Relaxed surfaces of PaTe5 (Cmcm)

Miller indices refer to the conventional cell with roughly a = 4.2 Å, b = 14.6 Å, c = 14.0 Å. A slab's termination, or an adsorbate's site, needn't be the most stable one. Unless it was free, the lattice is the bulk crystal's, which may come from another functional.

A (010) slab (4 Pa and 20 Te atoms), relaxed in r2SCAN+rVV10:
24
Lattice="4.2375 0 0 0 14.1644 0 0 0 28.193" pbc="T T F"
Te 0 9.23 7.747
Te 0 12.016 7.747
Te 2.119 3.541 9.074
Pa 2.119 10.623 9.562
Te 0 0.892 9.773
Te 0 6.191 9.773
Te 2.119 7.963 11.044
Te 2.119 13.284 11.044
Pa 0 3.541 11.263
Te 0 10.623 11.743
Te 2.119 2.145 13.075
Te 2.119 4.937 13.075
Te 2.119 9.228 15.118
Te 2.119 12.019 15.118
Te 0 3.541 16.45
Pa 0 10.623 16.93
Te 2.119 0.88 17.149
Te 2.119 6.202 17.149
Te 0 7.974 18.42
Te 0 13.273 18.42
Pa 2.119 3.541 18.631
Te 2.119 10.623 19.119
Te 0 2.148 20.446
Te 0 4.934 20.446

A (041) slab (6 Pa and 30 Te atoms), relaxed in r2SCAN+rVV10 with the first 18 atoms held:
36
Lattice="4.2375 0 0 2.1187 29.2689 0 0 0 30.2676" pbc="T T F"
Te 2.119 12.886 12.013
Te 2.119 19.04 12.514
Pa 2.119 21.977 13.292
Pa 4.237 14.692 13.415
Te 4.237 17.63 14.193
Te 4.237 7.72 14.742
Te 2.119 10.456 14.744
Te 4.237 23.783 14.694
Te 2.119 1.878 14.872
Te 4.237 21.082 15.395
Te 4.237 12.504 15.524
Te 2.119 15.24 15.525
Te 4.237 28.446 15.574
Te 2.119 5.33 16.075
Pa 2.119 8.268 16.853
Pa 4.237 0.983 16.976
Te 4.237 3.92 17.754
Te 4.237 10.074 18.255
Te 2.119 29.262 7.675
Te 2.119 26.596 8.478
Pa 4.237 28.504 9.79
Te 2.119 1.912 10.771
Te 4.237 21.324 11.207
Te 2.119 24.205 11.207
Te 2.119 15.579 11.307
Te 4.237 26.27 11.949
Te 2.119 28.705 12.032
Te 2.119 23.524 18.236
Te 4.237 25.959 18.319
Te 4.237 7.381 18.961
Te 2.119 1.636 19.061
Te 2.119 28.024 19.06
Te 4.237 21.048 19.496
Pa 4.237 23.725 20.477
Te 2.119 25.633 21.79
Te 2.119 22.966 22.592

A (021) slab (4 Pa and 20 Te atoms), relaxed in r2SCAN+rVV10 with the first 14 atoms held:
24
Lattice="4.2375 0 0 2.1187 15.9618 0 0 0 31.3154" pbc="T T F"
Te 2.119 13.68 12.241
Te 4.237 15.852 12.545
Te 4.237 11.013 12.85
Te 2.119 5.348 14.28
Te 2.119 8.981 14.682
Pa 2.119 12.018 14.785
Te 2.119 2.871 15.567
Te 4.237 14.092 15.749
Pa 4.237 4.944 16.53
Te 4.237 7.981 16.633
Te 4.237 11.615 17.035
Te 2.119 5.949 18.465
Te 2.119 1.111 18.771
Te 4.237 3.282 19.075
Te 4.237 1.94 7.734
Te 2.119 15.45 9.047
Pa 2.119 1.621 9.956
Te 2.119 4.452 10.312
Te 4.237 2.307 12.088
Te 2.119 14.655 19.228
Te 4.237 12.511 21.004
Pa 4.237 15.341 21.359
Te 4.237 1.513 22.268
Te 2.119 15.022 23.581
